Relaxed point defects in W3Mg2O8 (P63mc)

Each is one defect in a periodic cell, named by the atoms that it adds and removes. Nearby atoms may have rearranged, and its site needn't be the most stable one. Unless it was free, the lattice is the bulk crystal's, which may come from another functional.

One O vacancy (Mg12O47W18, charge +2), loosely relaxed in r2SCAN:
77
Lattice="0 0 9.9552 8.6553 4.9971 0 0 9.9943 0" pbc="T T T"
Mg 2.854 1.687 0.136
Mg 5.74 6.687 0.07
Mg 8.618 11.677 0.068
O 7.184 5.793 1.237
O 1.46 5.877 1.231
O 4.373 5.807 1.293
O 0.043 8.301 1.29
O 5.806 8.291 1.336
O 4.333 10.825 1.277
O 7.265 10.813 1.337
O 1.463 0.892 1.39
O 2.845 3.292 1.386
O 2.899 8.339 1.428
O 8.639 8.338 1.441
O 5.772 13.309 1.425
W 1.625 4.419 2.401
W 8.533 6.381 2.405
W 4.158 4.271 2.492
W 2.944 6.48 2.481
W 1.257 9.258 2.494
W 4.51 9.27 2.462
W 7.038 9.261 2.498
W 5.769 11.452 2.46
W 7.402 14.198 2.483
O 5.78 4.872 3.616
O 4.248 7.542 3.632
O 1.555 7.554 3.615
O 2.92 9.847 3.647
O 4.475 12.536 3.649
O 7.134 12.537 3.634
O 0.087 4.766 3.689
O 7.451 7.535 3.688
O 2.849 5.005 3.898
O 8.629 5.025 3.902
O 5.726 10.021 3.944
Mg 0.03 6.636 4.452
Mg 5.806 6.652 4.453
Mg 3.952 11.045 4.855
Mg 5.783 3.391 5.115
Mg 2.839 8.29 5.114
Mg 8.54 8.395 5.264
O 1.409 4.157 6.27
O 4.319 4.171 6.282
O 7.185 4.192 6.27
O 2.848 6.674 6.269
O 8.647 6.697 6.27
O 1.433 9.167 6.284
O 7.124 9.214 6.288
O 4.261 9.26 6.263
O 5.652 11.668 6.262
O 5.735 6.701 6.406
O 2.89 11.658 6.443
O 8.606 11.674 6.405
W 1.235 0.744 7.458
W 2.859 3.558 7.456
W 1.593 5.731 7.455
W 4.107 5.733 7.454
W 7.376 5.751 7.456
W 5.704 8.57 7.476
W 6.972 10.767 7.477
W 8.629 13.566 7.454
W 4.458 10.753 7.582
O 1.529 2.451 8.623
O 5.747 5.159 8.602
O 1.292 7.437 8.602
O 4.39 7.457 8.607
O 7.066 7.472 8.595
O 8.603 10.135 8.595
O 7.277 12.46 8.607
O 4.189 2.471 8.67
O 2.84 10.13 8.672
O 2.851 5.007 8.9
O 8.631 5.024 8.901
O 5.768 9.997 8.952
Mg 5.748 3.385 9.409
Mg 2.829 8.323 9.41
Mg 8.623 8.349 9.396

One Mg vacancy (Mg11O48W18, charge -2), loosely relaxed in r2SCAN:
77
Lattice="0 0 9.9552 8.6553 4.9971 0 0 9.9943 0" pbc="T T T"
Mg 2.835 1.693 0.093
Mg 0.003 6.598 0.092
Mg 5.828 6.691 0.092
O 2.89 3.308 1.321
O 1.429 5.839 1.321
O 4.353 5.84 1.307
O 7.198 5.835 1.321
O 0.003 8.3 1.305
O 5.771 8.307 1.321
O 1.465 10.832 1.323
O 4.309 10.837 1.305
O 7.232 10.836 1.322
O 2.888 8.325 1.436
O 5.773 13.323 1.436
O 0.003 3.328 1.55
W 0.002 1.462 2.482
W 1.62 4.262 2.483
W 4.143 4.277 2.49
W 2.894 6.44 2.49
W 1.252 9.262 2.49
W 4.517 9.274 2.49
W 7.042 9.259 2.482
W 5.765 11.438 2.49
W 7.409 14.26 2.491
O 1.344 2.555 3.659
O 4.439 2.562 3.653
O 0.003 4.877 3.659
O 5.776 4.867 3.652
O 1.557 7.554 3.652
O 4.222 7.559 3.651
O 7.317 7.551 3.658
O 2.885 9.864 3.652
O 7.104 12.55 3.652
O 2.887 4.994 3.932
O 0.002 9.992 3.931
O 5.773 9.991 3.931
Mg 0.002 6.665 4.45
Mg 5.768 6.657 4.449
Mg 2.892 11.654 4.45
Mg 0.002 3.329 5.11
Mg 2.888 8.325 5.131
Mg 5.772 13.323 5.131
O 0.002 1.669 6.255
O 1.439 4.159 6.256
O 4.334 4.151 6.294
O 7.203 4.164 6.294
O 2.88 6.668 6.294
O 4.326 9.147 6.295
O 1.458 9.16 6.294
O 7.22 9.156 6.255
O 5.78 11.666 6.295
O 0.003 6.677 6.396
O 5.762 6.652 6.396
O 2.899 11.649 6.397
W 1.255 0.76 7.479
W 2.854 3.524 7.476
W 1.597 5.701 7.476
W 4.134 5.714 7.475
W 7.404 5.758 7.478
W 5.808 8.519 7.477
W 0.004 8.558 7.476
W 4.528 10.71 7.476
W 7.065 10.696 7.478
O 1.612 2.398 8.566
O 5.758 5.107 8.628
O 0.003 5.186 8.566
O 4.419 7.424 8.628
O 7.051 7.397 8.564
O 1.34 7.451 8.627
O 2.903 10.103 8.628
O 4.242 12.421 8.627
O 7.321 12.448 8.627
O 0.002 0.029 8.921
O 2.862 4.98 8.915
O 5.8 9.975 8.915
Mg 2.888 8.326 9.415
Mg 5.774 13.323 9.416

One W vacancy (Mg12O48W17, charge -2), loosely relaxed in r2SCAN:
77
Lattice="0 0 9.9552 8.6553 4.9971 0 0 9.9943 0" pbc="T T T"
Mg 2.836 1.694 0.181
Mg 0.005 6.658 0.157
Mg 5.775 6.663 0.157
O 2.899 3.32 1.328
O 1.417 5.833 1.309
O 4.322 5.828 1.282
O 7.197 5.854 1.308
O 5.565 8.297 1.308
O 1.459 10.82 1.328
O 7.142 11.017 1.31
O 8.652 13.33 1.28
O 0.15 3.246 1.443
O 5.751 3.346 1.432
O 2.861 8.342 1.432
O 4.263 10.865 1.366
W 4.562 9.213 2.406
W 5.845 11.433 2.407
W 1.566 4.284 2.543
W 4.132 4.289 2.483
W 7.406 4.284 2.501
W 2.879 6.439 2.501
W 8.612 6.495 2.542
W 1.234 9.267 2.484
O 2.907 9.837 3.609
O 4.475 12.553 3.611
O 1.401 2.522 3.65
O 5.768 4.87 3.66
O 1.55 7.562 3.662
O 4.235 7.562 3.656
O 5.714 10.027 3.74
O 7.11 12.54 3.657
O 0.216 4.876 3.767
O 7.425 7.368 3.766
O 2.92 5.016 3.952
O 0.002 9.958 3.953
Mg 0.004 6.631 4.42
Mg 5.798 6.675 4.419
Mg 2.933 11.632 4.391
Mg 8.62 8.348 5.006
Mg 2.888 8.326 5.057
Mg 5.775 13.325 5.057
O 0.005 1.699 6.31
O 1.415 4.143 6.31
O 4.341 4.15 6.292
O 7.194 4.164 6.293
O 2.876 6.679 6.291
O 1.461 9.157 6.292
O 4.313 9.158 6.285
O 7.214 9.16 6.293
O 5.766 11.673 6.285
O 5.76 6.668 6.418
O 2.892 11.657 6.398
O 8.648 11.665 6.419
W 1.258 0.735 7.466
W 2.878 3.543 7.466
W 1.62 5.717 7.467
W 4.136 5.722 7.466
W 7.397 5.735 7.466
W 5.767 8.544 7.47
W 4.508 10.724 7.47
W 7.025 10.722 7.471
W 8.654 13.544 7.465
O 1.543 2.441 8.621
O 5.766 5.125 8.622
O 1.331 7.436 8.621
O 4.423 7.434 8.616
O 7.098 7.443 8.634
O 2.887 10.122 8.626
O 8.645 10.12 8.634
O 4.218 12.428 8.626
O 7.314 12.44 8.616
O 2.879 4.994 8.907
O 8.654 5.004 8.904
O 5.765 9.998 8.914
Mg 5.765 3.338 9.437
Mg 2.878 8.331 9.438
Mg 8.647 8.333 9.509

One W vacancy (Mg12O48W17, charge -1, atomic moments summing to 0.9 μB), loosely relaxed in r2SCAN:
77
Lattice="0 0 9.9552 8.6553 4.9971 0 0 9.9943 0" pbc="T T T"
Mg 0.003 6.651 0.135
Mg 5.76 6.666 0.128
Mg 2.837 1.687 0.177
O 2.895 3.315 1.329
O 1.418 5.832 1.309
O 4.329 5.82 1.278
O 7.175 5.87 1.321
O 5.577 8.292 1.312
O 7.153 11.006 1.314
O 8.653 13.318 1.296
O 0.134 3.214 1.442
O 5.77 3.355 1.429
O 2.859 8.333 1.426
O 1.477 10.801 1.421
O 4.268 10.867 1.365
W 4.572 9.223 2.404
W 5.848 11.433 2.4
W 1.575 4.299 2.548
W 4.132 4.281 2.477
W 7.399 4.286 2.486
W 2.892 6.426 2.49
W 1.266 9.226 2.481
W 8.552 6.573 2.557
O 1.377 2.523 3.641
O 5.79 4.877 3.644
O 1.543 7.563 3.647
O 4.226 7.563 3.647
O 2.904 9.833 3.605
O 4.477 12.559 3.61
O 7.128 12.565 3.639
O 5.729 10.023 3.745
O 0.205 4.864 3.764
O 7.396 7.361 3.775
O 0.094 10.007 3.915
O 2.921 5.012 3.951
Mg 5.746 6.658 4.449
Mg 2.93 11.636 4.394
Mg 8.651 11.619 4.43
Mg 2.891 8.33 5.07
Mg 8.633 8.362 5.051
Mg 5.772 13.321 5.063
O 0.003 1.698 6.304
O 1.418 4.141 6.313
O 4.339 4.151 6.29
O 7.199 4.169 6.28
O 2.875 6.675 6.287
O 1.459 9.158 6.291
O 4.311 9.158 6.286
O 7.212 9.16 6.291
O 5.764 11.674 6.283
O 5.76 6.666 6.422
O 2.888 11.658 6.398
O 8.648 11.666 6.417
W 1.258 0.735 7.468
W 2.881 3.541 7.47
W 1.621 5.719 7.467
W 4.136 5.721 7.467
W 7.397 5.732 7.466
W 5.765 8.545 7.47
W 4.506 10.724 7.47
W 7.024 10.725 7.47
W 8.652 13.545 7.463
O 1.543 2.436 8.634
O 5.766 5.125 8.621
O 1.326 7.434 8.622
O 4.424 7.433 8.617
O 7.096 7.441 8.633
O 2.882 10.125 8.637
O 8.644 10.12 8.634
O 4.214 12.425 8.629
O 7.314 12.441 8.617
O 0 0.005 8.91
O 2.881 4.996 8.91
O 5.765 9.999 8.915
Mg 5.762 3.336 9.424
Mg 2.877 8.326 9.418
Mg 8.642 8.335 9.481

One interstitial O atom (Mg12O49W18, charge -2), loosely relaxed in r2SCAN:
79
Lattice="0 0 9.9552 8.6553 4.9971 0 0 9.9943 0" pbc="T T T"
Mg 5.758 6.669 0.131
Mg 8.651 11.693 0.132
Mg 3.131 11.629 0.235
O 5.228 11.558 0.48
O 5.692 8.357 1.25
O 1.407 0.865 1.286
O 2.911 3.381 1.318
O 1.445 5.851 1.273
O 4.315 5.909 1.331
O 7.202 5.919 1.325
O 8.632 13.376 1.314
O 2.843 8.338 1.438
O 8.647 8.363 1.429
O 7.402 10.864 1.374
O 5.802 3.624 1.492
O 3.78 10.898 2.027
W 5.691 11.535 2.308
W 0.01 1.51 2.498
W 1.61 4.309 2.486
W 4.146 4.352 2.519
W 7.389 4.36 2.509
W 2.834 6.479 2.51
W 4.472 9.208 2.539
W 1.241 9.318 2.516
W 6.96 9.339 2.473
O 1.367 2.584 3.645
O 1.477 7.527 3.64
O 7.068 12.612 3.585
O 4.464 2.69 3.671
O 5.779 4.964 3.685
O 4.192 7.544 3.718
O 7.316 7.604 3.659
O 8.65 9.864 3.655
O 2.757 9.727 3.821
O 5.702 10.109 3.889
O 0.005 0.065 3.962
O 2.832 5.032 3.951
Mg 2.953 11.604 4.307
Mg 8.561 11.655 4.393
Mg 5.789 6.724 4.459
Mg 0.014 3.324 5.063
Mg 5.777 3.351 5.065
Mg 2.826 8.269 5.129
O 4.324 4.171 6.23
O 7.23 9.125 6.242
O 5.791 11.654 6.231
O 1.403 4.172 6.255
O 2.887 6.662 6.299
O 8.653 6.662 6.295
O 1.461 9.132 6.323
O 4.317 9.105 6.258
O 2.871 11.632 6.339
O 7.212 14.137 6.28
O 5.779 6.615 6.413
O 0 6.666 6.384
W 2.87 3.517 7.405
W 5.781 8.509 7.416
W 4.518 10.703 7.407
W 7.026 10.7 7.43
W 1.619 5.711 7.454
W 4.146 5.681 7.462
W 7.399 5.695 7.48
W 1.265 10.719 7.471
W 8.651 13.524 7.472
O 4.216 2.469 8.419
O 1.561 2.426 8.595
O 5.765 5.067 8.624
O 1.346 7.422 8.63
O 4.436 7.409 8.601
O 7.112 7.416 8.611
O 2.922 10.121 8.626
O 8.651 10.098 8.591
O 7.335 12.413 8.584
O 5.78 9.92 8.826
O 2.88 4.943 8.882
O 0.005 9.981 8.919
Mg 0.017 3.318 9.43
Mg 2.903 8.32 9.427
Mg 5.737 13.19 9.492

One interstitial O atom (Mg12O49W18, charge -1, atomic moments summing to 0.9 μB), loosely relaxed in r2SCAN:
79
Lattice="0 0 9.9552 8.6553 4.9971 0 0 9.9943 0" pbc="T T T"
Mg 5.763 6.648 0.111
Mg 0.009 6.705 0.124
Mg 3.1 11.63 0.213
O 5.186 11.611 0.505
O 1.44 0.863 1.305
O 2.918 3.363 1.324
O 1.439 5.838 1.273
O 4.315 5.911 1.332
O 7.217 5.92 1.323
O 5.715 8.325 1.267
O 8.644 13.377 1.325
O 2.859 8.324 1.444
O 8.634 8.367 1.422
O 7.406 10.876 1.414
O 5.831 3.624 1.483
O 3.844 10.801 2.034
W 5.708 11.599 2.276
W 6.974 9.314 2.445
W 0.024 1.51 2.496
W 1.612 4.296 2.484
W 4.149 4.355 2.512
W 7.404 4.373 2.512
W 2.821 6.464 2.506
W 1.255 9.312 2.525
W 4.47 9.14 2.562
O 1.368 2.583 3.647
O 4.463 2.674 3.631
O 1.484 7.518 3.64
O 7.306 7.619 3.638
O 8.635 9.859 3.637
O 7.068 12.604 3.564
O 5.781 4.952 3.68
O 4.203 7.532 3.725
O 2.77 9.718 3.824
O 5.668 10.175 3.827
O 2.834 5.019 3.943
O 0.019 0.071 3.963
Mg 2.95 11.6 4.335
Mg 8.567 11.652 4.403
Mg 5.806 6.701 4.476
Mg 0.012 3.327 5.076
Mg 5.771 3.347 5.071
Mg 2.818 8.27 5.152
O 4.317 4.173 6.227
O 7.219 9.133 6.242
O 5.784 11.653 6.228
O 1.396 4.177 6.256
O 2.879 6.662 6.299
O 8.648 6.665 6.291
O 1.452 9.135 6.325
O 4.317 9.112 6.26
O 2.868 11.636 6.345
O 7.207 14.139 6.279
O 5.774 6.625 6.419
O 8.649 11.665 6.388
W 2.864 3.526 7.406
W 5.775 8.516 7.427
W 4.511 10.708 7.41
W 7.023 10.706 7.433
W 1.258 0.728 7.473
W 1.615 5.712 7.459
W 4.138 5.685 7.461
W 7.397 5.701 7.479
W 8.644 13.529 7.475
O 4.21 2.471 8.425
O 1.562 2.426 8.599
O 5.761 5.078 8.622
O 1.339 7.425 8.632
O 4.434 7.413 8.606
O 7.107 7.42 8.613
O 2.918 10.125 8.632
O 8.643 10.106 8.602
O 7.327 12.414 8.599
O 5.775 9.94 8.842
O 2.877 4.947 8.887
O 8.654 14.983 8.921
Mg 0.018 3.317 9.412
Mg 2.895 8.319 9.416
Mg 5.733 13.226 9.459

One interstitial Mg atom (Mg13O48W18, charge +2), loosely relaxed in r2SCAN:
79
Lattice="0 0 9.9552 8.6553 4.9971 0 0 9.9943 0" pbc="T T T"
Mg 5.76 6.662 0.099
Mg 2.899 11.629 0.144
Mg 8.63 11.634 0.098
O 2.879 3.306 1.267
O 1.422 5.803 1.263
O 4.327 5.832 1.259
O 7.205 5.825 1.263
O 5.736 8.316 1.3
O 1.442 10.811 1.267
O 4.294 10.823 1.321
O 7.187 10.828 1.3
O 8.631 13.289 1.257
O 2.87 8.289 1.401
O 8.64 8.313 1.413
O 5.778 13.32 1.402
W 1.609 4.256 2.43
W 4.161 4.257 2.416
W 8.639 6.437 2.429
W 1.255 9.225 2.415
W 2.875 6.426 2.454
W 4.48 9.265 2.494
W 6.997 9.262 2.467
W 5.738 11.437 2.494
W 7.392 14.248 2.456
O 4.443 2.624 3.645
O 0.007 4.836 3.612
O 5.786 4.87 3.595
O 1.54 7.511 3.594
O 4.205 7.513 3.611
O 7.335 7.535 3.612
O 2.81 9.797 3.644
O 7.115 12.553 3.611
O 1.372 2.516 3.725
O 2.884 4.958 3.905
O 0.011 9.979 3.904
O 5.754 9.978 3.927
Mg 5.774 6.651 4.399
Mg 8.647 11.627 4.4
Mg 2.971 3.184 4.849
Mg 1.586 10.787 4.85
Mg 2.925 8.223 5.069
Mg 8.565 8.356 5.078
Mg 5.86 13.306 5.069
O 0.06 1.623 6.234
O 1.489 4.096 6.235
O 4.272 4.086 6.233
O 1.46 9.213 6.231
O 2.882 6.617 6.269
O 4.293 9.127 6.26
O 7.204 9.142 6.261
O 5.761 11.669 6.258
O 7.228 14.147 6.27
O 2.816 1.681 6.36
O 0.007 6.645 6.378
O 5.768 6.63 6.377
W 1.612 5.693 7.446
W 4.153 5.686 7.445
W 7.394 5.716 7.446
W 0.016 8.517 7.445
W 5.748 8.525 7.43
W 4.503 10.702 7.418
W 7.01 10.712 7.431
W 2.87 3.516 7.563
W 1.253 10.712 7.564
O 5.774 5.086 8.566
O 1.347 7.413 8.563
O 4.433 7.393 8.575
O 7.095 7.415 8.573
O 2.881 10.101 8.622
O 8.645 10.101 8.573
O 4.213 12.407 8.622
O 7.333 12.418 8.574
O 1.518 2.431 8.669
O 2.884 5.026 8.917
O 5.746 9.984 8.867
O 8.609 14.941 8.918
Mg 2.899 8.291 9.395
Mg 8.604 8.334 9.415
Mg 5.789 13.297 9.396

One interstitial Mg atom (Mg13O48W18, charge +1, atomic moments summing to 0.9 μB), relaxed in r2SCAN:
79
Lattice="0 0 9.9552 8.6553 4.9971 0 0 9.9943 0" pbc="T T T"
Mg 5.762 6.663 0.083
Mg 2.904 11.627 0.126
Mg 8.629 11.632 0.082
O 2.877 3.304 1.265
O 1.419 5.805 1.263
O 4.329 5.836 1.258
O 7.202 5.827 1.263
O 5.734 8.316 1.306
O 1.444 10.813 1.267
O 4.292 10.824 1.326
O 7.186 10.828 1.307
O 8.631 13.287 1.256
O 2.87 8.291 1.397
O 8.636 8.315 1.41
O 5.774 13.32 1.398
W 1.607 4.254 2.429
W 4.156 4.257 2.413
W 8.639 6.438 2.428
W 1.255 9.226 2.413
W 2.875 6.429 2.452
W 4.475 9.263 2.497
W 6.997 9.261 2.471
W 5.735 11.443 2.497
W 7.388 14.247 2.452
O 4.436 2.629 3.643
O 0.004 4.838 3.612
O 5.783 4.874 3.587
O 1.535 7.511 3.586
O 4.204 7.515 3.612
O 7.331 7.535 3.612
O 2.806 9.8 3.641
O 7.114 12.553 3.612
O 1.372 2.515 3.713
O 2.882 4.96 3.894
O 0.009 9.978 3.893
O 5.751 9.98 3.928
Mg 5.771 6.648 4.416
Mg 8.648 11.63 4.416
Mg 2.964 3.202 4.869
Mg 1.573 10.786 4.868
Mg 2.915 8.225 5.089
Mg 8.576 8.35 5.098
Mg 5.854 13.314 5.088
O 0.064 1.61 6.2
O 1.5 4.098 6.2
O 4.269 4.087 6.207
O 2.887 6.6 6.231
O 1.459 9.219 6.198
O 7.241 14.154 6.233
O 4.298 9.126 6.264
O 7.204 9.142 6.262
O 5.763 11.665 6.261
O 2.821 1.679 6.365
O 0.005 6.642 6.384
O 5.77 6.633 6.383
W 1.624 5.694 7.449
W 4.145 5.683 7.448
W 7.402 5.703 7.448
W 0.016 8.525 7.448
W 5.752 8.521 7.437
W 4.501 10.703 7.427
W 7.015 10.711 7.437
W 2.868 3.519 7.569
W 1.251 10.71 7.569
O 5.777 5.091 8.58
O 1.347 7.406 8.574
O 4.435 7.401 8.583
O 7.092 7.422 8.586
O 2.9 10.096 8.637
O 8.636 10.098 8.587
O 4.227 12.394 8.636
O 7.325 12.409 8.585
O 1.525 2.426 8.685
O 2.886 5.025 8.929
O 5.75 9.982 8.873
O 8.612 14.941 8.931
Mg 2.894 8.288 9.383
Mg 8.612 8.329 9.401
Mg 5.789 13.303 9.384

One interstitial W atom (Mg12O48W19, charge +4), loosely relaxed in r2SCAN:
79
Lattice="0 0 9.9552 8.6553 4.9971 0 0 9.9943 0" pbc="T T T"
Mg 5.796 6.646 0.097
Mg 2.88 11.606 0.146
Mg 8.648 11.675 0.099
O 2.876 3.302 1.246
O 4.383 5.823 1.248
O 1.479 5.851 1.233
O 5.804 8.336 1.276
O 4.293 10.813 1.331
O 7.208 10.888 1.284
O 1.417 0.855 1.359
O 0.021 3.314 1.399
O 7.219 5.814 1.382
O 0.001 8.31 1.362
O 2.951 8.289 1.399
O 5.825 13.317 1.405
W 4.175 4.246 2.392
W 1.636 4.318 2.374
W 2.948 6.443 2.441
W 1.329 9.228 2.441
W 7.051 9.322 2.437
W 8.612 6.532 2.517
W 4.565 9.238 2.464
W 5.742 11.46 2.477
W 7.381 14.222 2.556
O 4.445 2.61 3.63
O 5.732 4.844 3.584
O 0.066 4.859 3.598
O 1.635 7.523 3.592
O 4.275 7.537 3.614
O 7.361 7.644 3.605
O 7.122 12.557 3.639
O 1.417 2.485 3.747
O 2.829 9.886 3.713
O 2.898 4.948 3.87
O 5.803 9.992 3.896
O 8.029 5.293 4.153
Mg 5.852 6.621 4.42
Mg 0.053 6.66 4.394
W 1.27 10.659 4.612
Mg 3.004 3.176 4.86
Mg 3 8.154 5.087
Mg 8.562 8.475 5.116
Mg 5.834 13.274 5.101
O 0.064 1.587 6.15
O 1.359 9.217 6.059
O 1.494 4.082 6.227
O 4.27 4.063 6.242
O 2.794 1.621 6.297
O 2.89 6.59 6.282
O 4.289 9.104 6.265
O 7.187 9.138 6.282
O 5.753 11.646 6.268
O 7.186 14.115 6.32
O 0.003 6.632 6.377
O 5.773 6.612 6.393
W 1.609 5.668 7.446
W 7.375 5.707 7.449
W 5.736 8.509 7.443
W 4.488 10.683 7.411
W 7.002 10.703 7.443
W 8.654 13.472 7.444
W 4.158 5.66 7.455
W 1.264 10.698 7.538
W 2.866 3.486 7.558
O 1.361 7.419 8.528
O 1.495 2.387 8.642
O 5.799 5.068 8.579
O 4.45 7.361 8.584
O 7.114 7.397 8.559
O 2.849 10.066 8.596
O 8.648 10.111 8.58
O 4.189 12.376 8.625
O 7.343 12.431 8.586
O 2.881 4.99 8.917
O 5.727 9.976 8.873
O 8.623 14.922 8.899
Mg 2.92 8.264 9.388
Mg 8.614 8.336 9.392
Mg 5.768 13.27 9.396

One interstitial W atom (Mg12O48W19, charge +5, atomic moments summing to 0.9 μB), loosely relaxed in r2SCAN:
79
Lattice="0 0 9.9552 8.6553 4.9971 0 0 9.9943 0" pbc="T T T"
Mg 5.785 6.663 0.096
Mg 2.893 11.618 0.142
Mg 8.637 11.654 0.094
O 2.884 3.331 1.244
O 4.344 5.864 1.248
O 1.446 5.855 1.253
O 5.778 8.321 1.298
O 4.311 10.827 1.317
O 7.209 10.845 1.297
O 8.651 13.317 1.349
O 0.026 3.273 1.427
O 7.239 5.832 1.365
O 2.855 8.362 1.429
O 1.464 10.824 1.367
O 5.83 13.356 1.389
W 1.629 4.309 2.394
W 4.163 4.276 2.388
W 2.912 6.465 2.44
W 0.021 1.5 2.517
W 1.305 9.226 2.508
W 4.533 9.266 2.477
W 7.035 9.284 2.453
W 5.748 11.449 2.478
W 7.335 14.22 2.478
O 4.461 2.651 3.616
O 0.038 4.841 3.6
O 5.79 4.883 3.568
O 4.219 7.546 3.61
O 7.378 7.54 3.636
O 1.56 7.565 3.626
O 7.12 12.562 3.6
O 1.433 2.545 3.723
O 2.879 9.883 3.689
O 2.901 4.994 3.869
O 5.797 9.991 3.905
O 8.454 14.859 3.986
Mg 0.003 6.623 4.416
Mg 5.772 6.672 4.419
Mg 3.016 3.248 4.84
W 1.401 10.742 4.76
Mg 2.98 8.161 5.113
Mg 8.552 8.451 5.115
Mg 5.846 13.277 5.101
O 0.038 1.589 6.143
O 1.418 9.19 6.136
O 2.746 1.612 6.206
O 1.488 4.089 6.223
O 4.27 4.074 6.24
O 2.882 6.588 6.286
O 4.298 9.106 6.253
O 7.184 9.139 6.284
O 5.757 11.644 6.26
O 7.205 14.125 6.307
O 5.765 6.612 6.39
O 8.651 11.632 6.388
W 1.599 5.669 7.449
W 7.366 5.716 7.45
W 5.729 8.511 7.442
W 4.487 10.681 7.401
W 6.998 10.703 7.443
W 4.15 5.666 7.457
W 0.007 8.473 7.452
W 2.855 3.494 7.555
W 1.25 10.697 7.56
O 1.354 7.417 8.539
O 1.492 2.395 8.644
O 5.795 5.075 8.573
O 4.437 7.368 8.586
O 7.109 7.402 8.554
O 2.847 10.078 8.595
O 8.638 10.108 8.583
O 4.182 12.376 8.604
O 7.339 12.43 8.582
O 2.874 4.983 8.916
O 5.713 9.983 8.87
O 8.596 14.921 8.905
Mg 2.907 8.281 9.4
Mg 8.608 8.335 9.408
Mg 5.755 13.27 9.365

One interstitial W atom (Mg12O48W19, charge +3, atomic moments summing to 0.9 μB), loosely relaxed in r2SCAN:
79
Lattice="0 0 9.9552 8.6553 4.9971 0 0 9.9943 0" pbc="T T T"
Mg 5.8 6.647 0.108
Mg 2.874 11.604 0.148
Mg 8.654 11.678 0.106
O 2.877 3.304 1.236
O 1.476 5.84 1.239
O 4.381 5.815 1.241
O 5.796 8.335 1.28
O 4.301 10.811 1.311
O 7.209 10.886 1.279
O 8.646 13.313 1.344
O 1.418 0.857 1.357
O 0.017 3.32 1.401
O 7.213 5.822 1.389
O 2.957 8.273 1.396
O 5.817 13.307 1.402
W 4.172 4.243 2.394
W 1.638 4.299 2.391
W 2.95 6.432 2.447
W 1.327 9.229 2.444
W 7.038 9.323 2.44
W 8.622 6.525 2.531
W 4.546 9.249 2.479
W 5.74 11.451 2.475
W 7.393 14.221 2.552
O 4.44 2.598 3.626
O 5.717 4.829 3.588
O 0.056 4.874 3.597
O 1.633 7.506 3.588
O 4.284 7.518 3.614
O 7.352 7.658 3.607
O 7.116 12.55 3.643
O 1.416 2.533 3.727
O 2.866 9.856 3.678
O 2.903 4.94 3.877
O 5.794 9.997 3.908
O 7.998 5.316 4.15
Mg 5.868 6.606 4.411
Mg 0.05 6.668 4.391
W 1.255 10.66 4.638
Mg 2.993 3.157 4.849
Mg 2.988 8.184 5.069
Mg 8.572 8.458 5.104
Mg 5.83 13.277 5.085
O 1.408 9.168 6.113
O 0.04 1.648 6.2
O 1.495 4.09 6.227
O 4.265 4.062 6.238
O 2.798 1.625 6.297
O 2.894 6.6 6.276
O 4.299 9.104 6.262
O 7.196 9.142 6.28
O 5.755 11.649 6.268
O 7.185 14.113 6.309
O 0.002 6.633 6.379
O 5.773 6.613 6.391
W 1.615 5.674 7.443
W 4.156 5.664 7.448
W 7.383 5.701 7.449
W -0.001 8.488 7.442
W 5.742 8.512 7.442
W 4.491 10.68 7.411
W 7.004 10.703 7.444
W 1.262 10.699 7.514
W 2.863 3.489 7.552
O 1.357 7.416 8.539
O 1.501 2.39 8.643
O 5.793 5.07 8.578
O 4.448 7.365 8.58
O 7.109 7.396 8.569
O 2.852 10.071 8.595
O 8.651 10.108 8.579
O 4.195 12.381 8.617
O 7.343 12.426 8.587
O 2.884 4.992 8.915
O 5.731 9.976 8.875
O 8.631 14.929 8.899
Mg 2.917 8.267 9.392
Mg 8.615 8.331 9.398
Mg 5.772 13.272 9.4

O in place of one Mg atom (Mg11O49W18, charge +2), loosely relaxed in r2SCAN:
78
Lattice="0 0 9.9552 8.6553 4.9971 0 0 9.9943 0" pbc="T T T"
Mg 5.788 6.611 0.147
Mg 2.834 1.699 0.192
Mg 0.012 6.606 0.218
O 5.615 8.298 1.191
O 7.049 10.815 1.167
O 7.206 5.768 1.284
O 1.434 10.74 1.277
O 4.231 10.817 1.319
O 8.646 13.258 1.327
O 0.046 3.322 1.437
O 1.464 5.779 1.372
O 4.373 5.815 1.367
O 5.738 13.306 1.429
O 2.91 3.357 1.538
O 2.83 8.223 1.451
W 6.911 9.171 2.362
W 0.003 1.438 2.472
W 4.233 4.231 2.494
W 2.871 6.396 2.513
W 1.241 9.222 2.497
W 4.422 9.222 2.472
W 5.726 11.399 2.456
W 7.401 14.227 2.49
W 1.401 4.311 2.801
O 8.412 10.24 3.098
O 1.423 2.457 3.451
O 7.273 7.557 3.457
O 4.202 7.502 3.645
O 7.075 12.526 3.637
O 5.768 4.867 3.652
O 1.557 7.498 3.672
O 2.86 9.825 3.669
O 4.463 12.519 3.66
O 3.052 4.757 3.938
O 5.746 9.912 3.867
O 8.639 14.972 3.927
Mg 5.846 6.703 4.423
Mg 2.87 11.636 4.431
Mg 8.634 11.628 4.489
O 0.691 4.677 4.639
Mg 2.854 8.3 5.091
Mg 5.796 13.319 5.082
O 0.012 1.644 6.312
O 4.357 4.139 6.294
O 2.891 6.679 6.332
O 1.457 9.144 6.311
O 4.289 9.14 6.309
O 5.774 11.705 6.335
O 7.206 14.134 6.325
O 1.472 4.228 6.369
O 5.763 6.699 6.41
O 2.945 11.645 6.413
O 8.623 11.656 6.479
O 7.179 9.187 6.623
W 1.262 0.74 7.463
W 2.914 3.505 7.464
W 1.637 5.742 7.517
W 4.161 5.684 7.461
W 7.424 5.732 7.468
W 5.675 8.438 7.508
W 0.023 8.558 7.493
W 4.502 10.709 7.467
W 7.062 10.851 7.537
O 1.583 2.432 8.636
O 5.736 5.134 8.627
O 7.073 7.407 8.643
O 4.41 7.454 8.63
O 2.953 10.123 8.612
O 4.243 12.405 8.631
O 0.013 5.149 8.653
O 1.323 7.433 8.664
O 7.291 12.418 8.671
O 0.026 0.016 8.915
O 2.89 4.941 8.912
O 5.927 9.877 8.869
Mg 0.004 3.324 9.413
Mg 5.755 3.368 9.439
Mg 2.844 8.359 9.464
